Relaxed surfaces of ScPt3 (Pm-3m)

Miller indices refer to the conventional cell with roughly a = 4.0 Å. A slab's termination, or an adsorbate's site, needn't be the most stable one. Unless it was free, the lattice is the bulk crystal's, which may come from another functional.

A (111) slab with CO added as an adsorbate (COPt36Sc12), relaxed in r2SCAN with the first 24 atoms held:
50
Lattice="8.4383 4.8718 0 0 9.7437 0 0 0 21.7898" pbc="T T F"
Sc 0 0 6.178
Pt 1.381 2.45 6.229
Pt 4.244 2.45 6.229
Pt 0 4.843 6.229
Pt 5.626 4.843 6.229
Sc 2.813 4.872 6.178
Pt 1.431 7.322 6.229
Pt 4.194 7.322 6.229
Pt 7.057 7.322 6.229
Pt 2.813 9.715 6.229
Sc 5.626 9.744 6.178
Pt 7.007 12.194 6.229
Sc 0 3.248 8.44
Sc 5.626 3.248 8.44
Sc 2.813 8.12 8.44
Pt 1.405 0.811 8.504
Pt 2.813 3.25 8.504
Pt 1.408 5.683 8.504
Pt 4.217 5.683 8.504
Pt 7.034 5.683 8.504
Pt 0 8.122 8.504
Pt 5.626 8.122 8.504
Pt 4.221 10.555 8.504
Pt 7.03 10.555 8.504
Pt 0 1.618 10.781
Sc 2.812 1.624 10.845
Pt 1.399 4.072 10.796
Pt 4.214 4.063 10.781
Pt 2.799 6.496 10.796
Sc 5.625 6.496 10.845
Pt 1.4 8.92 10.796
Pt 4.224 8.935 10.781
Pt 7.038 8.943 10.796
Pt 5.639 11.368 10.796
Pt 7.038 13.792 10.796
Sc 0 6.496 10.871
Sc 0 0.058 13.091
Pt 1.444 2.435 13.06
Sc 2.862 4.844 13.091
Pt 0 4.873 13.144
Pt 5.642 4.906 13.06
Pt 1.405 7.308 13.144
Pt 4.239 7.276 13.06
Pt 6.993 7.306 13.06
Sc 5.575 9.715 13.091
Pt 2.795 9.778 13.06
Pt 4.198 12.148 13.06
Pt 7.032 12.18 13.144
C 8.436 11.369 14.491
O 8.436 11.368 15.677

A (111) slab with CO added as an adsorbate (COPt36Sc12), relaxed in r2SCAN with the first 24 atoms held:
50
Lattice="8.4383 4.8718 0 0 9.7437 0 0 0 21.7898" pbc="T T F"
Sc 0 0 6.178
Pt 1.381 2.45 6.229
Pt 4.244 2.45 6.229
Pt 0 4.843 6.229
Pt 5.626 4.843 6.229
Sc 2.813 4.872 6.178
Pt 1.431 7.322 6.229
Pt 4.194 7.322 6.229
Pt 7.057 7.322 6.229
Pt 2.813 9.715 6.229
Sc 5.626 9.744 6.178
Pt 7.007 12.194 6.229
Sc 0 3.248 8.44
Sc 5.626 3.248 8.44
Sc 2.813 8.12 8.44
Pt 1.405 0.811 8.504
Pt 2.813 3.25 8.504
Pt 1.408 5.683 8.504
Pt 4.217 5.683 8.504
Pt 7.034 5.683 8.504
Pt 0 8.122 8.504
Pt 5.626 8.122 8.504
Pt 4.221 10.555 8.504
Pt 7.03 10.555 8.504
Pt 0 1.606 10.78
Pt 1.406 4.053 10.782
Pt 4.219 4.061 10.785
Pt 2.782 6.488 10.81
Sc 5.615 6.491 10.844
Pt 1.4 8.916 10.799
Pt 4.219 8.933 10.785
Pt 7.032 8.925 10.782
Sc 2.823 11.363 10.844
Pt 5.656 11.36 10.81
Pt 7.038 13.788 10.799
Sc 0 6.487 10.871
Sc 0 0.068 13.079
Pt 1.449 2.418 13.053
Pt 0 4.841 13.057
Sc 2.833 4.845 13.102
Pt 5.626 4.91 13.063
Pt 4.235 7.285 13.065
Pt 6.989 7.29 13.053
Sc 5.606 9.716 13.102
Pt 2.812 9.782 13.063
Pt 4.203 12.157 13.065
Pt 1.411 7.295 13.161
Pt 7.028 12.167 13.161
C 0 7.275 14.608
O 0 7.288 15.783

A (111) slab with CO added as an adsorbate (COPt36Sc12), relaxed in r2SCAN with the first 24 atoms held:
50
Lattice="8.4383 4.8718 0 0 9.7437 0 0 0 21.7898" pbc="T T F"
Sc 0 0 6.178
Pt 1.381 2.45 6.229
Pt 4.244 2.45 6.229
Pt 0 4.843 6.229
Pt 5.626 4.843 6.229
Sc 2.813 4.872 6.178
Pt 1.431 7.322 6.229
Pt 4.194 7.322 6.229
Pt 7.057 7.322 6.229
Pt 2.813 9.715 6.229
Sc 5.626 9.744 6.178
Pt 7.007 12.194 6.229
Sc 0 3.248 8.44
Sc 5.626 3.248 8.44
Sc 2.813 8.12 8.44
Pt 1.405 0.811 8.504
Pt 2.813 3.25 8.504
Pt 1.408 5.683 8.504
Pt 4.217 5.683 8.504
Pt 7.034 5.683 8.504
Pt 0 8.122 8.504
Pt 5.626 8.122 8.504
Pt 4.221 10.555 8.504
Pt 7.03 10.555 8.504
Pt 0 1.61 10.781
Pt 1.406 4.055 10.78
Pt 4.224 4.061 10.781
Sc 0 6.483 10.85
Pt 2.784 6.486 10.806
Sc 5.617 6.494 10.837
Pt 1.391 8.921 10.813
Pt 4.214 8.933 10.781
Pt 7.032 8.927 10.78
Sc 2.822 11.365 10.837
Pt 5.654 11.358 10.806
Pt 7.048 13.793 10.813
Pt 0 4.853 13.048
Pt 1.455 2.434 13.053
Sc 2.836 4.846 13.109
Pt 5.619 4.925 13.052
Pt 1.426 7.282 13.124
Pt 4.235 7.293 13.062
Pt 6.983 7.306 13.053
Sc 5.602 9.718 13.109
Pt 2.819 9.797 13.052
Pt 4.203 12.164 13.062
Pt 7.012 12.154 13.124
Sc 0 0.152 13.2
C 0 7.774 14.419
O 0 8.647 15.256

A (111) slab with CO added as an adsorbate (COPt36Sc12), relaxed in r2SCAN with the first 24 atoms held:
50
Lattice="8.4383 4.8718 0 0 9.7437 0 0 0 21.7898" pbc="T T F"
Sc 0 0 6.178
Pt 1.381 2.45 6.229
Pt 4.244 2.45 6.229
Pt 0 4.843 6.229
Pt 5.626 4.843 6.229
Sc 2.813 4.872 6.178
Pt 1.431 7.322 6.229
Pt 4.194 7.322 6.229
Pt 7.057 7.322 6.229
Pt 2.813 9.715 6.229
Sc 5.626 9.744 6.178
Pt 7.007 12.194 6.229
Sc 0 3.248 8.44
Sc 5.626 3.248 8.44
Sc 2.813 8.12 8.44
Pt 1.405 0.811 8.504
Pt 2.813 3.25 8.504
Pt 1.408 5.683 8.504
Pt 4.217 5.683 8.504
Pt 7.034 5.683 8.504
Pt 0 8.122 8.504
Pt 5.626 8.122 8.504
Pt 4.221 10.555 8.504
Pt 7.03 10.555 8.504
Sc 2.804 1.627 10.845
Pt 1.393 4.052 10.79
Pt 4.213 4.052 10.777
Pt 2.803 6.495 10.777
Sc 5.603 6.483 10.84
Pt 8.378 6.488 10.846
Pt 4.208 8.935 10.78
Pt 6.995 8.884 10.846
Pt 1.395 8.951 10.779
Pt 5.636 11.349 10.779
Sc 8.437 11.358 10.845
Pt 7.029 13.792 10.78
Pt 5.612 4.889 13.035
Pt 4.227 7.287 13.035
Pt 1.496 2.435 13.066
Pt 0.044 4.95 13.066
Sc 2.816 4.874 13.1
Pt 1.397 7.323 13.053
Sc 0.044 9.723 13.09
Pt 2.837 9.783 13.06
Sc 5.629 9.792 13.09
Pt 4.227 12.164 13.053
Pt 7.078 12.181 13.06
Pt 7.119 7.358 13.233
C 6.849 7.2 15.056
O 6.69 7.107 16.189
